Tetragonal CsKAl2F8 from first principles

CsKAl2F8 was derived from KGaF4 (I-4m2; itself a randomly generated crystal) by replacing Ga by Al, then making a 1 + 1 superlattice of K and Cs (001) planes (on the ordered crystal's own axes).

VASP relaxed the cell in r2SCAN, with PBE PAW potentials (F, Al, K_sv, Cs_sv), a 520 eV cutoff, Gaussian smearing of 0.02 eV. That geometry also served for the hybrid HSE06@PBE (GPAW).

Computing times, on virtual CPUs of a shared AMD EPYC server
Method | k-points | One run
r2SCAN (VASP) | 7×4×4 | not given
r2SCAN (GPAW) | 7×4×4 | 6.3 min on 8 CPUs
rSCAN (VASP) | 7×4×4 | not given
HSE06@PBE (GPAW) | 4×2×2 | 3 min on 2 CPUs
One run is the wall time to compute the 12-atom cell from scratch, at fixed geometry with those k-points, plus any analysis of its bands, orbitals and charges, which differs between methods.

A machine-learned potential finds that this structure, once disturbed, distorts and gains at least 29 meV per atom.

The crystal is tetragonal (P-4m2). Its primitive cell in JSON:
{"lattice_angstrom": [[0.0, 0.0, 3.8853], [7.3598, 0.0, 0.0], [0.0, 7.3598, 0.0]], "species": ["F", "F", "F", "F", "F", "F", "F", "F", "Cs", "K", "Al", "Al"], "fractional": [[0.1931, 0.301, 0.5], [0.7639, 0.8091, 0.0], [0.3069, 0.0, 0.801], [0.7361, 0.5, 0.3091], [0.3069, 0.0, 0.199], [0.7361, 0.5, 0.6909], [0.1931, 0.699, 0.5], [0.7639, 0.1909, 0.0], [0.25, 0.5, 0.0], [0.75, 0.0, 0.5], [0.9752, 0.5, 0.5], [0.5248, 0.0, 0.0]]}

Property | r2SCAN | HSE06@PBE
Band gap (eV) | 7.52 | 8.92
Formation energy (eV/atom) | −3.528 | n/a
Volume per atom (Å³) | 17.54 | n/a
Harmonic-mean electron mass (m_e) | 0.569 | n/a

In r2SCAN the gap is direct in this ordered cell; the valence edge is mainly F p; the conduction edge is mainly F s and Al s.

At 0 K, the machine-learned potential PET-MAD-S 1.6 finds it unstable, with imaginary vibration at the zone centre (down to 48i cm⁻¹).